Relaxed structures from a DFT study of Cl on O's site in Y2O3 (Ia-3)

They can include metastable forms and reference structures, such as a clean host or a free molecule. Learned potentials proposed many of the starting structures, and made any amorphous part.

A periodic cell (ClO95Y64, charge +1), relaxed in HSE06:
160
Lattice="0 -10.5872 -10.5872 10.5872 0 10.5872 -10.5872 -10.5872 0" pbc="T T T"
O -1.632 -11.866 -9.415
O -4.144 -14.284 -9.311
O -6.558 -17.036 -8.982
Y -7.934 -18.499 -7.92
Y -4.946 -15.885 -7.931
Y -2.67 -13.252 -7.932
Y -0.394 -10.581 -7.916
O -6.562 -14.721 -6.897
O -4.028 -11.756 -6.904
O 1.269 -9.425 -6.92
O -6.447 -19.573 -6.56
O -4.132 -17.492 -6.558
O -1.166 -12.209 -6.557
O -8.99 -17.148 -6.461
O -1.6 -9.313 -6.47
O -3.703 -14.616 -6.431
Y 0.001 -7.935 -5.652
Y -5.309 -13.231 -5.621
Y -2.643 -16.236 -5.289
Y -7.939 -15.553 -5.338
Y -2.606 -10.954 -5.344
Y 2.644 -10.241 -5.301
Y -5.293 -18.529 -4.943
Y 0.008 -13.243 -4.94
O -3.571 -9.236 -4.214
O -3.692 -19.902 -4.135
O -6.896 -17.142 -4.142
O -1.604 -14.616 -4.129
O -4.089 -12.168 -4.053
O 1.606 -11.856 -4.142
O -1.151 -17.498 -4.016
O -6.519 -14.267 -3.999
O 1.158 -8.974 -4.036
O -1.144 -6.875 -4.037
O -9.387 -14.811 -3.758
O -4.025 -17.03 -3.681
O 1.271 -14.721 -3.683
O -1.269 -11.745 -3.685
O 4.016 -9.423 -3.689
Y -4.66 -10.423 -2.787
Y -0.337 -15.888 -2.65
Y -8.162 -13.457 -2.66
Y -2.634 -13.242 -2.651
Y 0.351 -10.581 -2.653
Y 2.643 -7.929 -2.655
Y -2.65 -18.534 -2.646
Y -5.642 -15.878 -2.649
Y 2.649 -13.231 -2.646
Y 5.632 -10.586 -2.646
Y -2.594 -7.867 -2.648
Y -0.383 -5.306 -2.641
Cl -6.705 -11.493 -1.787
O -1.274 -20.021 -1.61
O 1.284 -17.055 -1.617
O -4.027 -14.713 -1.589
O 4.021 -11.746 -1.605
O -1.264 -9.418 -1.614
O 1.271 -6.423 -1.6
O -1.159 -14.276 -1.274
O 1.157 -12.184 -1.275
O 6.447 -8.982 -1.27
O -4.068 -8.914 -1.283
O 4.134 -6.879 -1.271
O -1.163 -3.691 -1.263
O -1.606 -17.146 -1.163
O 3.688 -14.612 -1.16
O -9.459 -12.215 -1.204
O 6.891 -11.857 -1.16
O -3.728 -11.833 -1.175
O 1.61 -9.305 -1.165
O -6.902 -14.576 -1.137
O -1.592 -6.554 -1.145
Y -0.014 -18.513 -0.35
Y -5.243 -13.287 -0.285
Y 5.289 -13.233 -0.345
Y 0.014 -7.941 -0.339
Y 2.648 -16.229 -0.004
Y -2.628 -15.545 -0.004
Y 2.649 -10.929 -0.005
Y -2.632 -10.226 0.007
Y 7.934 -10.245 -0.004
Y 2.647 -5.651 0.025
Y -2.663 -4.951 0.012
Y -8.159 -10.845 0.247
Y 0.004 -13.227 0.338
Y 5.291 -7.942 0.344
Y -5.289 -7.936 0.352
Y -0.043 -2.684 0.387
O 1.603 -14.608 1.147
O 6.898 -6.558 1.149
O -6.518 -12.169 1.223
O -1.609 -11.854 1.15
O -6.925 -9.302 1.194
O 3.689 -9.317 1.159
O -3.69 -6.571 1.166
O 1.594 -4.042 1.174
O 1.16 -17.483 1.266
O -4.138 -14.273 1.274
O 4.133 -12.189 1.267
O -1.154 -8.982 1.272
O 9.43 -8.987 1.261
O 1.167 -6.912 1.279
O -1.275 -14.718 1.598
O 1.269 -11.743 1.6
O -4.031 -9.434 1.593
O 6.564 -9.423 1.605
O 4.025 -6.459 1.615
O -1.289 -4.162 1.625
O 1.196 -1.211 1.718
Y 0.341 -15.876 2.629
Y -2.64 -13.225 2.649
Y 2.647 -13.23 2.636
Y -0.337 -10.584 2.649
Y 4.949 -10.589 2.643
Y 7.941 -7.932 2.631
Y 5.64 -5.302 2.65
Y -5.643 -10.589 2.651
Y 2.649 -7.959 2.661
Y -2.645 -7.945 2.659
Y 0.342 -5.321 2.665
Y 2.644 -2.69 2.673
O -4.028 -11.745 3.681
O 1.285 -9.457 3.718
O -1.265 -6.474 3.704
O 9.318 -6.449 3.677
O 4.025 -4.15 3.697
O 1.153 -14.274 4.004
O -1.169 -12.189 4.011
O 4.14 -8.987 4.026
O 6.46 -6.882 4.003
O 1.157 -3.712 4.036
O 3.692 -11.864 4.137
O -1.597 -9.324 4.139
O 1.605 -6.583 4.15
O 6.9 -4.015 4.123
O 3.69 -1.278 4.122
Y 0.013 -7.964 4.97
Y 5.295 -2.649 4.952
Y -2.656 -10.927 5.297
Y 2.679 -10.266 5.32
Y 7.944 -5.624 5.275
Y 2.644 -4.96 5.31
Y -0.041 -13.238 5.6
Y 5.297 -7.895 5.61
O 1.586 -11.925 6.479
O 3.687 -6.568 6.465
O 8.96 -4.013 6.451
O 1.201 -9.022 6.59
O 4.135 -3.692 6.564
O 6.447 -1.601 6.562
O -1.273 -11.746 6.892
O 4.136 -9.398 6.871
O 6.574 -6.424 6.886
Y 4.949 -5.289 7.945
Y 7.931 -2.641 7.944
Y 0.346 -10.612 7.96
Y 2.679 -7.963 7.96
O 6.564 -4.136 8.99
O 4.145 -6.905 9.325
O 1.574 -9.322 9.473

A periodic cell (ClO95Y64, net moment 1 μB), relaxed in HSE06:
160
Lattice="0 -10.5872 -10.5872 10.5872 0 10.5872 -10.5872 -10.5872 0" pbc="T T T"
O -1.601 -11.856 -9.456
O -4.142 -14.278 -9.326
O -6.563 -17.043 -8.976
Y -2.654 -13.231 -7.951
Y -7.935 -18.529 -7.936
Y -4.957 -15.873 -7.937
Y -0.342 -10.601 -7.939
O -6.57 -14.714 -6.886
O -4.008 -11.741 -6.914
O 1.267 -9.437 -6.9
O -6.454 -19.577 -6.556
O -4.14 -17.482 -6.568
O -1.16 -12.198 -6.575
O -3.683 -14.607 -6.465
O -1.615 -9.325 -6.463
O -8.993 -17.166 -6.443
Y 0.001 -7.954 -5.653
Y -5.293 -13.235 -5.636
Y -2.649 -16.22 -5.3
Y -7.944 -15.535 -5.289
Y -2.653 -10.938 -5.299
Y 2.644 -10.248 -5.297
Y -5.293 -18.519 -4.954
Y -0.006 -13.232 -4.95
O -3.707 -19.901 -4.133
O -6.903 -17.153 -4.136
O -1.609 -14.605 -4.14
O 1.6 -11.855 -4.141
O -3.69 -9.32 -4.136
O -1.166 -17.469 -4.026
O -6.453 -14.283 -4.009
O -4.134 -12.191 -4.021
O 1.146 -8.978 -4.029
O -1.181 -6.862 -4.044
O -4.025 -17.036 -3.694
O -9.337 -14.659 -3.701
O 1.264 -14.717 -3.692
O -1.273 -11.742 -3.697
O 4.008 -9.423 -3.691
Y -2.639 -18.524 -2.66
Y -0.348 -15.876 -2.65
Y 2.636 -13.232 -2.651
Y 0.338 -10.589 -2.653
Y 2.646 -7.946 -2.657
Y -5.634 -15.882 -2.646
Y -7.923 -13.24 -2.595
Y -2.647 -13.231 -2.648
Y -4.954 -10.595 -2.64
Y 5.602 -10.551 -2.644
Y -2.656 -7.955 -2.634
Y -0.277 -5.333 -2.607
O -1.265 -20.006 -1.597
O 1.273 -17.028 -1.598
O -4.019 -14.721 -1.608
O -6.546 -11.746 -1.563
O 4.009 -11.745 -1.611
O -1.275 -9.431 -1.601
O 1.274 -6.449 -1.614
O -1.162 -14.278 -1.275
O 1.146 -12.195 -1.293
O -4.131 -8.986 -1.261
O 6.453 -8.964 -1.284
O 4.123 -6.905 -1.284
O -1.141 -3.686 -1.308
O -1.601 -17.151 -1.162
O 3.687 -14.611 -1.16
O -9.417 -12.184 -1.224
O -3.678 -11.859 -1.156
O 1.596 -9.308 -1.168
O -1.588 -6.561 -1.166
O -6.875 -14.62 -1.132
O 6.838 -11.798 -1.079
Y 0.012 -18.51 -0.347
Y -5.277 -13.231 -0.334
Y 5.241 -13.233 -0.317
Y -0.007 -7.963 -0.323
Y 2.647 -16.217 0.012
Y -2.644 -15.537 -0.007
Y -7.925 -10.932 0.026
Y 2.634 -10.922 -0.01
Y -2.637 -10.256 0.026
Y 7.949 -10.206 0.007
Y 2.649 -5.635 0
Y -2.651 -4.948 -0.006
Y -0.005 -13.233 0.341
Y 5.279 -7.942 0.325
Y -5.291 -7.944 0.354
Y 0.02 -2.645 0.358
O 3.687 -9.306 1.144
O -3.685 -6.563 1.15
O 6.892 -6.576 1.131
O 1.594 -14.604 1.169
O -1.617 -11.881 1.18
O -6.888 -9.32 1.179
O 1.613 -4.018 1.161
O 1.166 -17.487 1.274
O -4.138 -14.289 1.267
O -6.441 -12.193 1.293
O 4.112 -12.175 1.276
O -1.156 -8.989 1.277
O 9.443 -8.993 1.261
O 1.151 -6.876 1.254
O 1.256 -11.728 1.53
O -1.274 -14.738 1.604
O -4.02 -9.438 1.62
O 6.558 -9.44 1.575
O 4.014 -6.441 1.567
O -1.274 -4.134 1.581
O 1.276 -1.164 1.626
Y 0.344 -15.886 2.645
Y 4.947 -10.587 2.641
Y 7.938 -7.99 2.578
Y 2.642 -7.916 2.633
Y 0.344 -5.284 2.645
Y 5.609 -5.299 2.601
Y -2.645 -13.265 2.664
Y 2.595 -13.164 2.693
Y -5.627 -10.599 2.67
Y -0.301 -10.628 2.708
Y -2.635 -7.951 2.651
Y 2.656 -2.647 2.663
O 1.251 -9.305 3.631
O 9.293 -6.521 3.63
O -4.035 -11.788 3.722
O -1.275 -6.44 3.682
O 4.019 -4.14 3.69
O 6.369 -7.019 3.945
O 1.172 -14.326 4.019
O -1.231 -12.2 4.028
O 4.102 -8.991 4.007
O 1.154 -3.676 4.022
O 3.76 -11.844 4.142
O 1.607 -6.527 4.124
O 6.852 -4.138 4.11
O -1.611 -9.317 4.155
O 3.702 -1.285 4.163
Y -0.001 -7.921 4.938
Y 5.311 -2.679 4.968
Y 7.789 -5.919 5.144
Y 2.587 -10.249 5.217
Y -2.639 -10.942 5.312
Y 2.64 -4.942 5.295
Y 0.3 -12.924 5.475
Y 5.219 -8.004 5.655
Cl 8.859 -3.872 6.161
O 3.676 -6.559 6.459
O 1.762 -11.771 6.61
O 1.153 -8.955 6.558
O 4.135 -3.693 6.571
O 6.47 -1.592 6.627
O -1.208 -11.698 6.917
O 4.015 -9.432 6.909
O 6.523 -6.506 6.88
Y 2.651 -7.935 7.941
Y 4.957 -5.285 7.939
Y 0.392 -10.553 7.977
Y 7.929 -2.441 8.139
O 6.583 -4.075 8.972
O 4.148 -6.886 9.322
O 1.624 -9.298 9.455

A periodic cell (ClO95Y64, charge -1, net moment 2 μB), relaxed in HSE06:
160
Lattice="0 -10.5872 -10.5872 10.5872 0 10.5872 -10.5872 -10.5872 0" pbc="T T T"
O -1.458 -11.788 -9.527
O -4.173 -14.352 -9.285
O -6.575 -17.046 -8.976
Y -2.736 -12.946 -8.218
Y -5.021 -15.931 -7.979
Y -7.946 -18.536 -7.935
Y -0.308 -10.559 -7.945
O -6.547 -14.668 -6.881
O 1.287 -9.422 -6.893
O -4.106 -11.681 -6.826
O -6.44 -19.565 -6.562
O -1.191 -12.155 -6.63
O -4.112 -17.458 -6.535
O -8.974 -17.156 -6.452
O -1.588 -9.299 -6.445
Cl -3.531 -14.449 -6.208
Y -0.003 -7.932 -5.632
Y -5.58 -12.925 -5.474
Y -7.935 -15.537 -5.297
Y -2.651 -10.938 -5.306
Y 2.646 -10.248 -5.292
Y -2.506 -16.503 -5.136
Y -0.03 -13.261 -4.979
Y -5.297 -18.542 -4.932
O 1.59 -11.873 -4.165
O -3.678 -19.912 -4.13
O -6.891 -17.168 -4.142
O -1.564 -14.726 -4.106
O -3.688 -9.311 -4.147
O -6.462 -14.333 -4.015
O -4.062 -12.206 -4.004
O 1.157 -8.99 -4.03
O -1.158 -6.9 -4.016
O -1.083 -17.61 -3.942
O -9.306 -14.714 -3.699
O 1.271 -14.726 -3.688
O -1.257 -11.794 -3.712
O 4.019 -9.433 -3.698
O -4.005 -17.113 -3.621
Y -2.648 -13.265 -2.66
Y -7.887 -13.16 -2.698
Y -4.994 -10.628 -2.708
Y 0.333 -10.602 -2.671
Y 5.64 -10.606 -2.665
Y -2.664 -7.949 -2.65
Y -0.335 -5.286 -2.653
Y -2.646 -18.601 -2.557
Y -5.641 -15.888 -2.641
Y -0.317 -15.892 -2.6
Y 2.65 -13.237 -2.647
Y 2.641 -7.946 -2.648
O -1.278 -20.047 -1.563
O 1.275 -17.032 -1.565
O -4.023 -14.739 -1.603
O 4.023 -11.735 -1.623
O -1.278 -9.441 -1.622
O 1.267 -6.457 -1.612
O -6.548 -11.728 -1.529
O -1.155 -14.294 -1.266
O -9.399 -12.177 -1.282
O 1.141 -12.197 -1.293
O 6.931 -11.844 -1.261
O -4.142 -8.991 -1.275
O 6.416 -9 -1.251
O 4.118 -6.894 -1.275
O -1.147 -3.696 -1.279
O -6.891 -14.604 -1.164
O -3.677 -11.881 -1.173
O 1.584 -9.319 -1.183
O -1.608 -6.568 -1.152
O -1.604 -17.167 -1.128
O 3.686 -14.596 -1.15
Y -0.006 -7.944 -0.354
Y -0.008 -18.551 -0.318
Y -5.291 -13.233 -0.341
Y 5.341 -13.157 -0.31
Y 2.645 -16.214 -0.003
Y -2.652 -15.534 0.007
Y -7.931 -10.926 0.009
Y 2.619 -10.939 -0.024
Y -2.662 -10.255 -0.026
Y 2.64 -5.632 -0.007
Y -2.644 -4.955 0.008
Y 7.849 -10.266 0.058
Y -0.022 -13.233 0.337
Y -5.291 -7.965 0.324
Y 0.048 -2.652 0.315
Y 5.28 -7.912 0.356
O 1.564 -14.628 1.134
O 3.67 -9.309 1.12
O 4.02 -12.226 1.212
O -1.626 -11.859 1.153
O -6.892 -9.313 1.166
O -3.703 -6.586 1.165
O 6.892 -6.53 1.164
O 1.612 -4.029 1.168
O 1.162 -17.5 1.285
O -4.136 -14.269 1.276
O -6.437 -12.199 1.293
O -1.167 -8.986 1.26
O 9.41 -8.963 1.296
O 1.14 -6.888 1.266
O -1.28 -14.722 1.609
O 1.223 -11.749 1.567
O -4.022 -9.437 1.603
O 6.539 -9.304 1.639
O 4.015 -6.437 1.603
O -1.296 -4.072 1.585
O 1.309 -1.157 1.619
Y 4.957 -10.619 2.537
Y 0.338 -15.886 2.646
Y -2.65 -13.231 2.646
Y 2.613 -13.243 2.602
Y -5.636 -10.591 2.65
Y -0.346 -10.593 2.639
Y -2.641 -7.956 2.637
Y 0.319 -5.278 2.643
Y 2.654 -2.647 2.65
Y 2.656 -7.953 2.651
Y 7.936 -7.917 2.662
Y 5.639 -5.284 2.652
O -4.023 -11.741 3.684
O 1.275 -9.436 3.677
O -1.235 -6.507 3.713
O 9.324 -6.433 3.708
O 4.024 -4.133 3.695
O 1.149 -14.296 4.015
O -1.16 -12.193 4.014
O 3.544 -11.782 3.97
O 4.147 -8.961 4.024
O 6.456 -6.863 4.035
O 1.153 -3.694 4.016
O -1.604 -9.321 4.135
O 1.615 -6.562 4.129
O 6.9 -4.014 4.139
O 3.692 -1.266 4.139
Y 0.075 -8.004 4.933
Y 5.294 -2.645 4.943
Y -2.642 -10.94 5.291
Y 7.94 -5.631 5.303
Y 2.648 -4.944 5.296
Y 2.72 -10.253 5.354
Y 0.004 -13.234 5.632
Y 5.289 -7.921 5.642
O 1.539 -11.844 6.44
O 8.993 -4.028 6.445
O 3.684 -6.524 6.468
O 6.454 -1.613 6.536
O 1.192 -8.993 6.579
O 4.138 -3.673 6.565
O -1.279 -11.743 6.891
O 6.566 -6.434 6.914
O 4.041 -9.307 6.955
Y 7.948 -2.65 7.927
Y 0.336 -10.588 7.951
Y 2.648 -7.917 7.955
Y 4.95 -5.266 7.961
O 6.575 -4.12 9.007
O 4.142 -6.876 9.334
O 1.602 -9.31 9.445

A periodic cell (ClO95Y64, charge +1), relaxed in DD-r2SCAN (26.7% exact exchange):
160
Lattice="0 -10.5661 -10.5661 10.5661 0 10.5661 -10.5661 -10.5661 0" pbc="T T T"
O -1.63 -11.842 -9.396
O -4.136 -14.254 -9.292
O -6.545 -17 -8.964
Y -7.917 -18.46 -7.904
Y -4.938 -15.852 -7.915
Y -2.665 -13.225 -7.915
Y -0.392 -10.56 -7.9
O -6.549 -14.69 -6.883
O -4.021 -11.731 -6.889
O 1.267 -9.406 -6.908
O -6.433 -19.533 -6.547
O -4.123 -17.456 -6.545
O -1.164 -12.184 -6.544
O -1.597 -9.293 -6.457
O -8.972 -17.113 -6.449
O -3.696 -14.585 -6.417
Y -5.3 -13.203 -5.607
Y 0.001 -7.918 -5.64
Y -2.637 -16.201 -5.278
Y -7.924 -15.521 -5.326
Y -2.601 -10.928 -5.333
Y 2.639 -10.222 -5.291
Y -5.282 -18.49 -4.934
Y 0.008 -13.215 -4.932
O -3.562 -9.214 -4.207
O -3.684 -19.861 -4.127
O -6.882 -17.105 -4.133
O -1.601 -14.586 -4.12
O 1.603 -11.831 -4.134
O -1.148 -17.462 -4.008
O -6.508 -14.236 -3.989
O -4.081 -12.142 -4.044
O 1.156 -8.955 -4.029
O -1.142 -6.861 -4.03
O -9.37 -14.78 -3.753
O -4.017 -16.995 -3.673
O 1.269 -14.69 -3.675
O -1.267 -11.72 -3.678
O 4.008 -9.403 -3.681
Y -4.65 -10.401 -2.781
Y -8.148 -13.43 -2.65
Y 2.638 -7.911 -2.65
Y -2.644 -18.495 -2.641
Y -0.334 -15.855 -2.645
Y -5.629 -15.845 -2.643
Y -2.629 -13.214 -2.645
Y 2.644 -13.203 -2.641
Y 0.349 -10.558 -2.648
Y 5.619 -10.563 -2.641
Y -2.589 -7.85 -2.644
Y -0.382 -5.294 -2.637
Cl -6.693 -11.466 -1.786
O -1.271 -19.979 -1.607
O 1.281 -17.02 -1.615
O -4.02 -14.681 -1.586
O 4.014 -11.721 -1.602
O -1.262 -9.397 -1.612
O 1.269 -6.407 -1.597
O -1.157 -14.246 -1.272
O 1.155 -12.158 -1.273
O 6.434 -8.963 -1.268
O -4.06 -8.895 -1.28
O 4.126 -6.865 -1.268
O -1.159 -3.683 -1.261
O -1.603 -17.109 -1.161
O 3.681 -14.581 -1.158
O -9.44 -12.189 -1.199
O -3.721 -11.807 -1.173
O 6.878 -11.832 -1.158
O 1.607 -9.285 -1.163
O -6.889 -14.546 -1.133
O -1.589 -6.54 -1.142
Y -0.014 -18.474 -0.348
Y -5.235 -13.257 -0.283
Y 5.279 -13.206 -0.342
Y 0.014 -7.924 -0.336
Y 2.643 -16.193 -0.005
Y -2.624 -15.514 -0.004
Y 2.643 -10.904 -0.005
Y -2.626 -10.206 0.007
Y 7.918 -10.226 -0.004
Y 2.642 -5.638 0.026
Y -2.658 -4.942 0.012
Y -8.145 -10.821 0.247
Y 0.004 -13.2 0.336
Y -5.278 -7.92 0.35
Y 5.28 -7.925 0.341
Y -0.044 -2.678 0.387
O 1.601 -14.579 1.144
O -1.606 -11.829 1.147
O 6.884 -6.543 1.146
O -6.507 -12.144 1.221
O -6.91 -9.283 1.191
O 3.681 -9.298 1.156
O -3.682 -6.557 1.164
O 1.591 -4.034 1.171
O 1.158 -17.448 1.263
O -4.129 -14.243 1.272
O 4.125 -12.163 1.264
O -1.151 -8.962 1.27
O 9.412 -8.969 1.258
O 1.165 -6.899 1.277
O -1.272 -14.688 1.595
O 1.267 -11.719 1.596
O -4.023 -9.415 1.59
O 6.551 -9.404 1.602
O 4.017 -6.445 1.613
O -1.287 -4.153 1.624
O 1.192 -1.211 1.717
Y 0.339 -15.843 2.624
Y -2.634 -13.197 2.643
Y 2.642 -13.203 2.631
Y -5.63 -10.567 2.645
Y -0.334 -10.562 2.644
Y 4.941 -10.567 2.638
Y 7.926 -7.915 2.626
Y 5.627 -5.29 2.644
Y -2.639 -7.929 2.654
Y 2.644 -7.943 2.656
Y 0.34 -5.31 2.66
Y 2.638 -2.684 2.668
O -4.02 -11.721 3.674
O 1.284 -9.438 3.712
O -1.262 -6.461 3.697
O 9.3 -6.435 3.669
O 4.018 -4.141 3.69
O 1.151 -14.244 3.995
O -1.167 -12.163 4.004
O 4.132 -8.969 4.019
O 6.448 -6.867 3.994
O 1.154 -3.704 4.029
O 3.684 -11.839 4.128
O -1.594 -9.305 4.131
O 1.603 -6.569 4.142
O 6.887 -4.006 4.115
O 3.682 -1.275 4.114
Y 5.285 -2.643 4.944
Y 0.014 -7.948 4.963
Y -2.65 -10.903 5.286
Y 2.674 -10.248 5.312
Y 7.929 -5.61 5.264
Y 2.639 -4.951 5.3
Y -0.04 -13.211 5.587
Y 5.288 -7.877 5.596
O 8.942 -4.004 6.438
O 1.584 -11.901 6.468
O 3.68 -6.554 6.453
O 6.435 -1.597 6.549
O 1.199 -9.003 6.578
O 4.126 -3.683 6.551
O -1.269 -11.721 6.879
O 4.13 -9.377 6.858
O 6.561 -6.409 6.873
Y 0.344 -10.59 7.945
Y 2.675 -7.948 7.945
Y 4.941 -5.277 7.929
Y 7.916 -2.635 7.928
O 6.551 -4.127 8.972
O 4.137 -6.89 9.307
O 1.571 -9.302 9.454

A periodic cell (ClO95Y64, net moment 1 μB), relaxed in DD-r2SCAN (26.7% exact exchange):
160
Lattice="0 -10.5661 -10.5661 10.5661 0 10.5661 -10.5661 -10.5661 0" pbc="T T T"
O -1.599 -11.837 -9.436
O -4.133 -14.254 -9.307
O -6.55 -17.014 -8.956
Y -7.919 -18.496 -7.917
Y -4.949 -15.846 -7.919
Y -2.649 -13.209 -7.934
Y -0.34 -10.583 -7.921
O -6.558 -14.688 -6.872
O -4 -11.722 -6.899
O 1.264 -9.422 -6.884
O -4.132 -17.452 -6.553
O -1.158 -12.178 -6.56
O -6.442 -19.542 -6.54
O -3.677 -14.582 -6.45
O -8.975 -17.136 -6.427
O -1.613 -9.31 -6.448
Y -5.283 -13.212 -5.621
Y 0.001 -7.943 -5.638
Y -2.644 -16.19 -5.287
Y -7.929 -15.51 -5.276
Y -2.649 -10.918 -5.286
Y 2.638 -10.234 -5.284
Y -5.283 -18.487 -4.943
Y -0.007 -13.21 -4.94
O -3.699 -19.867 -4.122
O -6.89 -17.123 -4.125
O -1.606 -14.58 -4.129
O 1.596 -11.835 -4.13
O -3.683 -9.305 -4.126
O -1.164 -17.438 -4.017
O -6.44 -14.258 -3.999
O -4.126 -12.171 -4.011
O 1.143 -8.964 -4.018
O -1.18 -6.853 -4.035
O -4.017 -17.007 -3.684
O 1.261 -14.692 -3.683
O -9.319 -14.632 -3.691
O -1.271 -11.722 -3.688
O 3.999 -9.409 -3.681
Y -2.634 -18.491 -2.653
Y -5.621 -15.854 -2.639
Y -0.346 -15.849 -2.643
Y -7.906 -13.218 -2.587
Y -2.642 -13.209 -2.64
Y 2.63 -13.21 -2.644
Y -4.947 -10.578 -2.634
Y 0.335 -10.572 -2.645
Y 5.589 -10.535 -2.636
Y -2.651 -7.944 -2.626
Y 2.64 -7.934 -2.649
Y -0.275 -5.324 -2.602
O -1.262 -19.971 -1.592
O 1.27 -16.998 -1.594
O -4.011 -14.696 -1.603
O -6.532 -11.726 -1.556
O 4.001 -11.726 -1.606
O -1.273 -9.416 -1.595
O 1.271 -6.441 -1.609
O -1.16 -14.254 -1.271
O 1.143 -12.175 -1.288
O -4.124 -8.972 -1.257
O 6.44 -8.95 -1.279
O 4.114 -6.896 -1.28
O -1.138 -3.682 -1.303
O -1.598 -17.122 -1.157
O 3.679 -14.587 -1.156
O -9.399 -12.164 -1.218
O -3.671 -11.839 -1.152
O 1.593 -9.294 -1.165
O -1.586 -6.551 -1.163
O -6.861 -14.596 -1.127
O 6.823 -11.777 -1.075
Y 0.012 -18.477 -0.342
Y -5.266 -13.208 -0.329
Y 5.232 -13.211 -0.313
Y -0.007 -7.951 -0.319
Y 2.642 -16.187 0.015
Y -2.639 -15.512 -0.005
Y -7.909 -10.912 0.03
Y 2.628 -10.903 -0.008
Y -2.632 -10.242 0.028
Y 7.932 -10.191 0.009
Y 2.643 -5.627 0.002
Y -2.646 -4.945 -0.005
Y -0.005 -13.211 0.341
Y 5.268 -7.93 0.324
Y -5.281 -7.933 0.354
Y 0.02 -2.644 0.359
O 3.679 -9.293 1.144
O -3.677 -6.554 1.149
O 6.879 -6.568 1.131
O 1.593 -14.579 1.169
O -1.615 -11.861 1.181
O -6.874 -9.306 1.18
O 1.611 -4.015 1.161
O 1.163 -17.457 1.274
O -4.13 -14.266 1.266
O -6.428 -12.174 1.293
O 4.103 -12.157 1.276
O -1.153 -8.976 1.278
O 9.425 -8.979 1.261
O 1.147 -6.866 1.253
O 1.253 -11.709 1.53
O -1.271 -14.714 1.603
O -4.013 -9.423 1.62
O 6.544 -9.426 1.574
O 4.006 -6.433 1.565
O -1.272 -4.13 1.58
O 1.273 -1.166 1.626
Y 0.341 -15.858 2.643
Y 4.938 -10.57 2.638
Y 7.921 -7.979 2.575
Y -2.631 -7.94 2.648
Y 2.637 -7.904 2.629
Y 0.341 -5.278 2.642
Y 5.595 -5.294 2.598
Y -2.64 -13.245 2.662
Y 2.59 -13.143 2.689
Y -5.614 -10.582 2.668
Y -0.299 -10.61 2.704
Y 2.651 -2.646 2.661
O 1.247 -9.288 3.625
O 9.275 -6.512 3.625
O -4.028 -11.77 3.717
O -1.273 -6.431 3.676
O 4.011 -4.137 3.685
O 6.354 -7.011 3.938
O 1.169 -14.303 4.014
O -1.231 -12.181 4.022
O 4.093 -8.977 4.001
O 1.152 -3.673 4.017
O 3.752 -11.824 4.136
O -1.608 -9.302 4.15
O 1.604 -6.518 4.118
O 6.838 -4.136 4.104
O 3.695 -1.287 4.158
Y -0.001 -7.908 4.932
Y 5.301 -2.678 4.963
Y 7.774 -5.912 5.136
Y 2.581 -10.235 5.21
Y -2.635 -10.923 5.303
Y 2.634 -4.938 5.287
Y 0.301 -12.898 5.464
Y 5.208 -7.992 5.643
Cl 8.841 -3.866 6.147
O 3.669 -6.55 6.448
O 1.15 -8.941 6.548
O 1.761 -11.749 6.605
O 4.126 -3.689 6.56
O 6.457 -1.595 6.616
O -1.204 -11.678 6.905
O 4.005 -9.419 6.896
O 6.51 -6.497 6.868
Y 2.646 -7.923 7.927
Y 4.95 -5.278 7.925
Y 0.392 -10.536 7.965
Y 7.917 -2.439 8.124
O 6.571 -4.07 8.954
O 4.14 -6.877 9.306
O 1.622 -9.283 9.44
